Relaxed point defects in Cu7ScAl6O14 (R-3)

Each is one defect in a periodic cell, named by the atoms that it adds and removes. Nearby atoms may have rearranged, and its site needn't be the most stable one. Unless it was free, the lattice is the bulk crystal's, which may come from another functional.

N in place of one O atom (Al24Cu28NO55Sc4, atomic moments summing to 1 μB), loosely relaxed in r2SCAN:
112
Lattice="0 8.8569 5.6494 7.6703 -4.4285 5.6494 7.6703 4.4285 -5.6494" pbc="T T T"
N 7.67 4.429 -3.858
Al 8.712 3.188 -2.874
Al 6.073 4.148 -2.876
Al 8.224 5.951 -2.874
Sc 3.835 2.215 -2.783
Sc 11.503 2.215 -2.782
Sc 7.67 8.856 -2.783
O 7.09 2.832 -1.863
O 9.343 4.728 -1.861
O 6.575 5.727 -1.861
O 9.702 1.864 -1.846
O 4.431 3.95 -1.843
O 8.873 7.473 -1.846
Cu 4.966 0.906 0.018
Cu 12.636 0.914 0.013
Cu 2.137 1.884 0.015
Cu 9.798 1.894 0.002
Cu 7.1 2.786 -0.017
Cu 12.073 3.846 0.02
Cu 4.414 3.851 0.003
Cu 9.378 4.753 -0.015
Cu 6.533 5.747 -0.016
Cu 8.802 7.535 0.002
Cu 5.971 8.53 0.019
Cu 8.232 10.495 0.014
O 2.693 -0.846 1.836
O 10.309 -0.844 1.844
O 7.075 2.7 1.833
O 14.726 2.757 1.836
O 1.783 4.78 1.842
O 9.465 4.778 1.833
O 6.469 5.809 1.833
O 10.915 9.351 1.842
O 5.59 11.376 1.835
O 7.671 -0.002 1.879
O 4.924 0.943 1.871
O 12.552 0.96 1.861
O 2.225 1.935 1.861
O 9.854 1.917 1.861
O 4.402 3.794 1.859
O 12.061 3.793 1.873
O 3.832 6.644 1.876
O 11.506 6.644 1.878
O 8.752 7.575 1.859
O 6.023 8.549 1.87
O 8.231 10.391 1.86
Al 8.728 -1.263 2.824
Al 6.05 -0.289 2.828
Al 3.277 0.669 2.828
Al 10.94 0.672 2.819
Al 8.233 1.548 2.827
Al 5.458 2.503 2.824
Al 13.122 2.503 2.826
Al 2.782 3.474 2.821
Al 10.442 3.476 2.824
Sc 7.67 4.428 2.805
Al 4.893 5.381 2.828
Al 12.565 5.385 2.827
Al 2.211 6.358 2.825
Al 9.883 6.358 2.827
Al 7.108 7.307 2.824
Al 4.393 8.19 2.83
Al 12.068 8.192 2.824
Al 9.287 9.139 2.82
Al 6.61 10.114 2.829
O 9.695 -2.571 3.822
O 7.11 -1.578 3.787
O 4.446 -0.483 3.828
O 9.312 0.297 3.79
O 6.597 1.274 3.786
O 3.847 2.222 3.779
O 11.493 2.223 3.781
O 8.861 3.056 3.809
O 5.885 4.084 3.808
O 13.536 4.092 3.828
O 3.27 5.073 3.788
O 10.939 5.076 3.786
O 8.262 6.146 3.808
O 0.596 6.173 3.821
O 5.473 6.936 3.785
O 13.151 6.947 3.787
O 2.747 7.916 3.786
O 10.427 7.917 3.788
O 7.668 8.844 3.779
O 5.026 9.678 3.826
O 12.718 9.682 3.82
Cu 7.094 -1.627 5.642
Cu 9.357 0.33 5.644
Cu 6.545 1.305 5.642
Cu 3.273 5.019 5.644
Cu 10.937 5.022 5.642
Cu 5.524 6.965 5.642
Cu 13.199 6.957 5.641
Cu 2.716 7.949 5.642
Cu 10.375 7.942 5.645
Cu 3.84 2.219 5.651
Cu 11.499 2.219 5.652
Cu 8.796 3.124 5.654
Cu 5.976 4.105 5.654
Cu 8.235 6.058 5.654
Cu 7.671 8.851 5.652
O 6.478 1.371 7.491
O 8.753 3.153 7.506
O 6.023 4.127 7.506
O 10.913 4.924 7.489
O 8.233 6.004 7.507
O 5.619 6.989 7.49
Al 7.107 2.88 8.457
Al 9.292 4.715 8.457
Al 6.609 5.69 8.457
O 7.67 4.429 9.397
Cu 7.672 4.429 11.284

N in place of one O atom (Al48Cu56NO111Sc8, charge -1), relaxed in r2SCAN:
224
Lattice="-7.6703 4.4285 11.2989 -7.6703 -4.4285 -11.2989 0 -8.8569 11.2989" pbc="T T T"
O -7.666 -4.476 -9.421
O -8.236 -6.018 -7.508
O -6.026 -4.13 -7.522
O -8.756 -3.184 -7.504
Cu -8.24 -6.062 -5.656
Cu -5.98 -4.096 -5.667
Cu -8.8 -3.136 -5.659
O -7.667 -8.849 -3.784
O -8.265 -6.151 -3.809
O -5.878 -4.079 -3.814
O -8.868 -3.051 -3.809
O -11.505 -2.216 -3.775
O -3.833 -2.214 -3.77
Al -7.107 -7.31 -2.822
Al -9.884 -6.359 -2.823
Al -4.893 -5.38 -2.828
Sc -7.669 -4.428 -2.827
Al -10.447 -3.475 -2.821
Al -5.456 -2.499 -2.824
Al -8.233 -1.546 -2.831
O -8.232 -10.426 -1.899
O -6.027 -8.558 -1.87
O -8.749 -7.584 -1.87
O -12.068 -3.786 -1.864
O -4.398 -3.786 -1.866
O -9.862 -1.916 -1.865
O -2.191 -1.918 -1.863
O -12.584 -0.942 -1.865
O -4.915 -0.942 -1.864
O -6.472 -5.804 -1.84
O -9.46 -4.776 -1.837
O -7.076 -2.703 -1.84
Cu -8.233 -10.476 -0.03
Cu -5.98 -8.541 -0.009
Cu -8.8 -7.56 -0.009
Cu -3.839 -6.644 0.003
Cu -6.544 -5.734 0.01
Cu -9.363 -4.756 0.014
Cu -12.071 -3.844 -0.007
Cu -4.403 -3.844 -0.009
Cu -7.104 -2.8 0.009
Cu -9.811 -1.891 -0.007
Cu -2.139 -1.888 -0.005
Cu -12.634 -0.909 -0.007
Cu -4.962 -0.91 -0.006
Cu -7.67 -0.002 0.001
N -8.263 -10.582 1.762
O -5.844 -8.496 1.836
O -8.886 -7.448 1.836
O -12.099 -3.94 1.841
O -4.431 -3.941 1.838
O -9.713 -1.868 1.841
O -2.047 -1.878 1.842
O -12.695 -0.845 1.84
O -5.042 -0.845 1.842
O -11.512 -6.639 1.88
O -3.833 -6.64 1.878
O -6.591 -5.697 1.864
O -9.314 -4.721 1.87
O -7.109 -2.858 1.866
O -7.671 -0.004 1.878
Sc -7.688 -8.911 2.725
Al -7.123 -11.719 2.773
Al -9.858 -10.781 2.77
Al -4.895 -9.812 2.829
Al -10.446 -7.907 2.834
Al -5.466 -6.938 2.837
Al -8.231 -5.989 2.833
Al -10.941 -5.098 2.829
Al -3.275 -5.1 2.826
Al -13.721 -4.144 2.821
Al -6.052 -4.148 2.822
Al -8.728 -3.172 2.823
Al -1.057 -3.17 2.822
Sc -11.505 -2.215 2.826
Sc -3.836 -2.215 2.824
Al -14.284 -1.261 2.832
Al -6.613 -1.265 2.828
Al -9.289 -0.287 2.829
Al -1.62 -0.285 2.83
Al -12.069 0.669 2.826
Al -4.396 0.665 2.828
O -6.451 -10.227 3.815
O -9.472 -9.187 3.816
O -12.082 -8.207 3.791
O -4.385 -8.212 3.792
O -7.075 -7.129 3.809
O -9.872 -6.336 3.793
O -2.189 -6.346 3.782
O -12.589 -5.366 3.785
O -4.913 -5.368 3.785
O -7.672 -4.427 3.775
O -10.309 -3.589 3.814
O -2.64 -3.598 3.81
O -13.295 -2.566 3.812
O -5.629 -2.567 3.812
O -8.233 -1.574 3.785
O -10.907 -0.493 3.813
O -3.249 -0.505 3.822
O -6.03 0.294 3.787
O -8.744 1.27 3.787
Cu -11.495 -11.07 5.642
Cu -12.073 -8.268 5.644
Cu -4.399 -8.271 5.645
Cu -9.816 -6.318 5.646
Cu -2.147 -6.321 5.634
Cu -12.631 -5.337 5.64
Cu -4.965 -5.341 5.641
Cu -7.671 -4.43 5.65
Cu -8.237 -1.63 5.641
Cu -5.977 0.322 5.642
Cu -8.795 1.302 5.643
Cu -6.534 -10.155 5.653
Cu -9.365 -9.171 5.654
Cu -7.105 -7.233 5.651
Cu -10.377 -3.519 5.661
Cu -2.711 -3.519 5.656
Cu -13.197 -2.537 5.658
Cu -5.531 -2.542 5.659
Cu -10.938 -0.586 5.66
Cu -3.27 -0.591 5.665
Cu -11.501 2.214 5.653
O -6.59 -10.13 7.513
O -9.313 -9.155 7.514
O -12.097 -8.368 7.492
O -4.43 -8.368 7.493
O -7.108 -7.286 7.512
O -9.717 -6.294 7.494
O -2.053 -6.296 7.478
O -12.699 -5.266 7.488
O -5.034 -5.267 7.49
O -7.671 -4.428 7.527
O -10.426 -3.487 7.517
O -2.757 -3.486 7.512
O -13.146 -2.51 7.514
O -5.479 -2.513 7.516
O -8.264 -1.725 7.49
O -10.941 -0.642 7.516
O -3.272 -0.643 7.52
O -5.879 0.347 7.491
O -8.866 1.376 7.491
Al -10.941 -9.526 8.475
Al -3.27 -9.523 8.481
Al -13.72 -8.571 8.472
Al -6.05 -8.572 8.47
Al -8.727 -7.597 8.47
Al -1.055 -7.593 8.467
Sc -11.508 -6.643 8.485
Sc -3.834 -6.643 8.485
Al -14.285 -5.689 8.47
Al -6.613 -5.691 8.476
Al -9.292 -4.714 8.479
Al -1.618 -4.716 8.47
Al -12.07 -3.76 8.474
Al -4.397 -3.762 8.472
Al -7.107 -2.883 8.478
Al -9.885 -1.929 8.473
Al -4.892 -0.955 8.474
Sc -7.669 0 8.477
Al -10.448 0.955 8.479
Al -5.454 1.929 8.477
Al -8.232 2.884 8.474
O -7.67 -8.858 9.423
O -8.233 -6 9.435
O -6.028 -4.131 9.433
O -8.749 -3.155 9.434
O -11.505 -2.213 9.423
O -3.836 -2.215 9.424
O -10.306 -8.022 9.461
O -2.634 -8.02 9.458
O -13.299 -6.99 9.456
O -5.63 -6.992 9.461
O -10.91 -4.915 9.463
O -3.24 -4.915 9.456
O -6.473 -1.378 9.46
O -9.461 -0.349 9.46
O -7.075 1.724 9.46
Cu -0.006 -8.847 11.301
Cu -10.377 -7.95 11.311
Cu -2.692 -7.945 11.311
Cu -13.197 -6.962 11.308
Cu -5.53 -6.969 11.311
Cu -8.236 -6.06 11.292
Cu -10.941 -5.015 11.313
Cu -3.266 -5.011 11.308
Cu -5.975 -4.106 11.291
Cu -8.799 -3.125 11.291
Cu -3.834 -2.217 11.303
Cu -6.541 -1.306 11.309
Cu -9.365 -0.325 11.309
Cu -7.103 1.632 11.31
O -8.263 -6.157 13.14
O -5.889 -4.079 13.138
O -8.867 -3.053 13.138
O -2.788 -7.955 13.167
O -10.415 -7.923 13.167
O -13.102 -6.95 13.162
O -5.487 -6.945 13.167
O -10.932 -5.072 13.169
O -3.311 -5.054 13.164
O -6.592 -1.275 13.163
O -9.313 -0.3 13.163
O -7.104 1.561 13.165
Al -7.106 -7.314 14.127
Al -9.884 -6.36 14.124
Al -4.89 -5.383 14.125
Sc -7.669 -4.43 14.124
Al -10.45 -3.476 14.126
Al -5.457 -2.501 14.127
Al -8.234 -1.548 14.118
O -11.49 -6.646 15.081
O -3.832 -6.644 15.066
O -6.475 -5.808 15.112
O -9.456 -4.777 15.112
O -7.079 -2.702 15.107
O -7.671 -0.005 15.071
Cu -7.669 0.003 16.943
Cu -6.54 -5.736 16.958
Cu -9.363 -4.755 16.958
Cu -7.102 -2.804 16.951
O -6.589 -5.705 18.814
O -9.313 -4.729 18.813
O -7.103 -2.862 18.804
O -7.669 -4.428 20.718
